Relaxed structures: I4/mmm La2BiO2(101) on P42/mnm GeO2(100)

3 cells of La2BiO2(101) on 7 of GeO2(100), with [13-1] along [02-1]; the film is strained by +2.3% and −3.3% in the plane and +0.7% along its normal. The learned potential PET-MAD placed the film on the substrate, for up to three pairs of terminations. DFT then relaxed up to 6 Å on each side of the interface, with the rest of the substrate held and the rest of the film rigid, and the same atoms of each slab alone.

The strained slab of I4/mmm La2BiO2(101) alone (9 Bi, 18 La and 18 O atoms), relaxed in r2SCAN+rVV10:
45
Lattice="2.8753 8.7991 0 -8.6258 4.3996 0 0 0 23.04" pbc="T T F"
O -3.336 3.808 6.571
O 0.496 5.279 6.574
O -4.294 11.143 6.571
La -5.607 4.012 6.969
La -1.778 5.481 6.971
La 2.059 6.948 6.97
La 1.135 3.665 8.248
La -3.657 9.528 8.25
La -2.696 2.195 8.25
O -1.187 3.974 8.5
O -5.979 9.839 8.5
O -2.146 11.307 8.501
Bi -8.306 4.848 9.209
Bi -4.459 6.316 9.207
Bi -0.632 7.78 9.214
O -2.923 2.789 10.447
O 0.912 4.253 10.447
O -3.881 10.122 10.448
La -5.242 3.105 10.879
La -1.409 4.574 10.878
La -6.202 10.44 10.879
La -7.05 6.958 12.059
La -3.217 8.425 12.059
La 0.617 9.892 12.059
O -0.754 2.869 12.318
O -5.546 8.735 12.318
O -1.712 10.202 12.318
Bi -3.987 5.251 13.551
Bi -0.153 6.717 13.551
Bi -4.945 12.583 13.551
O -2.48 1.651 14.318
O -7.272 7.517 14.318
O -3.438 8.984 14.318
La -0.997 3.473 14.641
La -5.789 9.339 14.641
La -1.956 10.805 14.641
La -6.764 6.284 16.219
La -2.93 7.75 16.219
La 0.903 9.217 16.219
O -0.41 2.069 16.366
O -5.202 7.935 16.366
O -1.369 9.401 16.366
Bi -3.727 4.519 16.473
Bi 0.106 5.986 16.473
Bi -4.686 11.852 16.473

The interface (9 Bi, 56 Ge, 18 La and 130 O atoms), relaxed in r2SCAN+rVV10:
213
Lattice="2.8753 8.7991 0 -8.6258 4.3996 0 0 0 43.2" pbc="T T F"
O -2.876 1.603 6.598
O -0.001 1.603 6.598
O -5.751 6.002 6.598
O -2.876 6.002 6.598
O -0.001 6.002 6.598
O -5.751 10.402 6.598
O -2.876 10.402 6.598
Ge -1.438 2.125 7.57
Ge -7.189 6.524 7.57
Ge -4.314 6.524 7.57
Ge -1.438 6.524 7.57
Ge 1.437 6.524 7.57
Ge -4.314 10.924 7.57
Ge -1.438 10.924 7.57
O -5.75 3.203 8.341
O -2.875 3.203 8.341
O 0 3.203 8.341
O -5.75 7.603 8.341
O -2.875 7.603 8.341
O 0 7.603 8.341
O -5.75 12.002 8.341
O -1.438 0.923 8.955
O -7.188 5.323 8.955
O -4.313 5.323 8.955
O -1.438 5.323 8.955
O 1.438 5.323 8.955
O -4.313 9.722 8.955
O -1.438 9.722 8.955
Ge 0 0.002 9.769
Ge -5.75 4.402 9.769
Ge -2.875 4.402 9.769
Ge 0 4.402 9.769
Ge -5.75 8.802 9.769
Ge -2.875 8.802 9.769
Ge 0 8.801 9.769
O -4.312 3.545 10.613
O -1.437 3.545 10.613
O -7.188 7.944 10.613
O -4.312 7.944 10.613
O -1.437 7.944 10.613
O 1.438 7.944 10.613
O -4.312 12.344 10.613
O 0 1.345 11.12
O -5.751 5.744 11.12
O -2.875 5.744 11.12
O 0 5.744 11.12
O -5.751 10.144 11.12
O -2.875 10.144 11.12
O 0 10.144 11.12
Ge -4.313 2.2 11.972
Ge -1.438 2.2 11.972
Ge -7.188 6.599 11.972
Ge -4.313 6.599 11.972
Ge -1.438 6.599 11.972
Ge 1.438 6.599 11.972
Ge -4.313 10.999 11.972
O -5.75 3.055 12.827
O -2.875 3.055 12.827
O 0 3.055 12.827
O -5.75 7.455 12.827
O -2.875 7.455 12.827
O 0 7.455 12.827
O -5.75 11.855 12.827
O -1.438 0.856 13.316
O -7.188 5.255 13.316
O -4.313 5.255 13.316
O -1.438 5.255 13.316
O 1.438 5.255 13.316
O -4.313 9.655 13.316
O -1.438 9.655 13.316
Ge 0 0 14.171
Ge -5.75 4.4 14.171
Ge -2.875 4.4 14.171
Ge 0 4.4 14.171
Ge -5.75 8.799 14.171
Ge -2.875 8.799 14.171
Ge 0 8.799 14.171
O -4.313 3.544 15.027
O -1.438 3.544 15.027
O -7.188 7.943 15.027
O -4.313 7.943 15.027
O -1.438 7.943 15.027
O 1.438 7.943 15.027
O -4.313 12.343 15.027
O 0 1.344 15.515
O -5.75 5.744 15.515
O -2.875 5.744 15.515
O 0 5.744 15.515
O -5.75 10.143 15.515
O -2.875 10.143 15.515
O 0 10.143 15.515
Ge -4.313 2.2 16.371
Ge -1.438 2.2 16.371
Ge -7.188 6.599 16.371
Ge -4.313 6.599 16.371
Ge -1.438 6.599 16.371
Ge 1.438 6.599 16.371
Ge -4.313 10.999 16.371
O -5.75 3.055 17.227
O -2.875 3.055 17.227
O 0 3.055 17.227
O -5.75 7.455 17.227
O -2.875 7.455 17.227
O 0 7.455 17.227
O -5.75 11.855 17.227
O -1.438 0.856 17.715
O -7.188 5.255 17.715
O -4.313 5.255 17.715
O -1.438 5.255 17.715
O 1.438 5.255 17.715
O -4.313 9.655 17.715
O -1.438 9.655 17.715
Ge 0 0 18.571
Ge -5.75 4.4 18.571
Ge -2.875 4.4 18.571
Ge 0 4.4 18.571
Ge -5.75 8.799 18.571
Ge -2.875 8.799 18.571
Ge 0 8.799 18.571
O -4.315 3.54 19.436
O -1.443 3.543 19.421
O -7.191 7.943 19.41
O -4.308 7.942 19.418
O -1.434 7.946 19.427
O 1.435 7.938 19.422
O -4.308 12.327 19.432
O -0.005 1.341 19.93
O -2.864 5.745 19.926
O -0.005 5.737 19.94
O -5.75 5.751 19.911
O -5.751 10.124 19.948
O -2.869 10.125 19.968
O -0.004 10.136 19.955
Ge -7.187 6.616 20.735
Ge -4.311 2.199 20.799
Ge -1.444 2.221 20.76
Ge -4.306 6.601 20.751
Ge -1.435 6.611 20.776
Ge 1.43 6.591 20.769
Ge -4.309 10.976 20.785
O -2.888 3.112 21.646
O 0 3.116 21.584
O -5.752 7.509 21.573
O -2.869 7.522 21.599
O 0.011 7.527 21.612
O -5.748 11.9 21.578
O -5.752 3.092 21.661
O -1.435 1.006 22.185
O -7.179 5.409 22.168
O -4.312 5.386 22.162
O -1.433 5.407 22.221
O 1.439 5.396 22.219
O -4.322 9.785 22.268
O -1.433 9.788 22.282
Ge -5.751 13.182 22.852
Ge 0.008 4.313 22.97
Ge -5.751 4.373 22.962
Ge -2.855 4.368 22.992
Ge -5.757 8.697 22.962
Ge -2.874 8.687 23.012
Ge 0.008 8.735 22.993
O -7.249 3.856 23.947
O -4.332 8.04 23.922
O -7.184 8.142 23.944
O -1.423 3.77 23.957
O -1.404 8.101 24.014
O 1.51 8.236 23.953
O -4.322 4.02 24.092
La -5.598 12.637 26.271
La -4.697 5.599 26.371
O -2.457 5.665 26.535
O -6.211 3.964 26.591
O 1.238 6.864 26.586
La -0.965 7.355 26.579
Bi -2.53 1.778 26.651
Bi 0.519 2.844 26.762
Bi -4.125 8.877 26.818
La 1.78 5.69 28.438
La -2.881 11.577 28.42
La -2.006 4.443 28.465
O -4.354 4.745 28.621
O -5.293 11.927 28.605
O -0.557 6.26 28.716
Bi 0.107 9.942 29.664
Bi -7.722 6.966 29.801
Bi -3.783 8.481 29.819
O -6.083 3.514 30.697
O 1.545 6.441 30.724
O -2.294 5.041 30.774
La -5.543 12.602 30.828
La -4.623 5.334 30.903
La -0.773 6.83 30.965
La -1.644 3.373 32.245
La -6.436 9.239 32.245
La -2.603 10.706 32.245
O -3.973 3.702 32.656
O -0.139 5.169 32.656
O -4.931 11.035 32.656
Bi -7.187 5.98 33.972
Bi -3.353 7.446 33.972
Bi 0.48 8.913 33.972
O -1.861 3.954 34.607
O -6.653 9.82 34.607
O -2.819 11.286 34.607
La -4.184 4.27 34.866
La -0.35 5.736 34.866
La -5.143 11.602 34.866
La -1.274 2.473 36.149
La -6.066 8.339 36.149
La -2.232 9.805 36.149
O -3.554 2.675 36.555
O 0.279 4.142 36.555
O -4.513 10.008 36.555

The strained slab of I4/mmm La2BiO2(101) alone (9 Bi, 18 La and 18 O atoms), relaxed in r2SCAN+rVV10:
45
Lattice="2.8753 8.7991 0 -8.6258 4.3996 0 0 0 23.04" pbc="T T F"
Bi -3.168 1.992 6.548
Bi -7.428 7.875 6.54
La -4.734 5.676 6.611
Bi -4.468 9.04 6.581
O -6.512 4.248 6.68
O -2.454 5.8 6.676
O 1.182 7.463 6.798
La -0.117 0.293 6.963
La -1.089 7.596 6.95
La -1.932 4.401 8.433
La -3.024 11.676 8.423
La 1.765 6.025 8.517
O -4.355 4.739 8.681
O -0.573 6.314 8.81
O -5.346 12.2 8.812
Bi -7.554 7.085 9.579
Bi -3.878 8.481 9.598
Bi 0.016 10.007 9.591
O -6.106 3.562 10.734
O -2.262 5.036 10.738
O 1.535 6.584 10.826
La -4.598 5.357 10.924
La -0.808 6.888 11.049
La -5.556 12.771 11.049
La -1.627 3.386 12.221
La -6.419 9.252 12.221
La -2.585 10.719 12.221
O -3.955 3.715 12.632
O -0.122 5.182 12.632
O -4.914 11.048 12.632
Bi -7.17 5.993 13.949
Bi -3.336 7.459 13.949
Bi 0.497 8.926 13.949
O -1.844 3.967 14.584
O -6.636 9.833 14.584
O -2.802 11.299 14.584
La -4.167 4.283 14.843
La -0.333 5.749 14.843
La -5.125 11.615 14.843
La -1.257 2.486 16.125
La -6.049 8.352 16.125
La -2.215 9.818 16.125
O -3.537 2.688 16.531
O 0.296 4.155 16.531
O -4.496 10.021 16.531
